Relaxed point defects in AcAsSr4Se4 (P21/m)

Each is one defect in a periodic cell, named by the atoms that it adds and removes. Nearby atoms may have rearranged, and its site needn't be the most stable one. Unless it was free, the lattice is the bulk crystal's, which may come from another functional.

One Se vacancy (Ac6As6Se23Sr24), relaxed in r2SCAN+rVV10:
59
Lattice="0.0051 6.2867 -9.9368 -9.9398 12.5734 -9.9318 9.9499 18.8602 -9.9419" pbc="T T T"
Sr -0.507 33.006 -26.338
Sr -3.489 29.862 -25.325
Se 0.526 33.005 -23.383
Sr 0.529 29.862 -23.346
Sr -2.491 26.719 -22.356
Sr -5.491 23.587 -21.368
Se 4.49 26.708 -21.378
Ac -8.46 20.432 -20.355
As 1.495 23.57 -20.364
Ac 1.481 26.719 -20.362
As 1.491 29.862 -20.362
Ac -1.463 23.576 -19.386
As -1.483 26.718 -19.392
Sr -4.427 20.431 -18.377
Se -4.471 23.575 -18.37
Se 5.471 23.573 -18.374
Sr 5.513 26.718 -18.38
Sr -7.449 17.289 -17.386
Se -7.421 20.432 -17.359
Se 2.516 20.432 -17.371
Sr 2.495 23.576 -17.391
Se 2.516 26.719 -17.372
Se -0.506 17.288 -16.363
Sr -0.509 20.432 -16.4
Se -0.508 23.576 -16.363
Se -3.478 14.145 -15.384
Sr -3.493 17.287 -15.39
Se -3.48 20.431 -15.383
Se 6.463 20.432 -15.394
Sr 6.451 23.576 -15.393
Sr -6.437 14.145 -14.417
Se -6.451 17.29 -14.42
Se 3.493 17.287 -14.425
Sr 3.504 20.432 -14.419
Se 3.492 23.575 -14.425
Se 0.522 14.145 -13.445
Sr 0.526 17.288 -13.409
Se 0.508 20.432 -13.443
Se -2.503 11.002 -12.439
Sr -2.479 14.145 -12.421
Se -2.505 17.292 -12.44
Se 7.438 17.285 -12.445
Sr 7.463 20.432 -12.425
Sr -5.499 11.001 -11.43
Se -5.456 14.155 -11.436
Sr 4.448 17.277 -11.435
As 1.492 11.007 -10.427
Ac 1.49 14.145 -10.428
As -1.452 14.145 -9.455
Ac 8.476 17.289 -9.454
As -1.475 7.859 -9.449
Ac -1.466 11 -9.45
Se -4.475 11.003 -8.433
Sr 5.502 14.145 -8.442
Sr 2.491 11.001 -7.454
Sr -0.514 7.858 -6.465
Se -0.512 4.714 -6.426
Sr 3.503 7.858 -4.474
Sr 0.521 4.715 -3.472
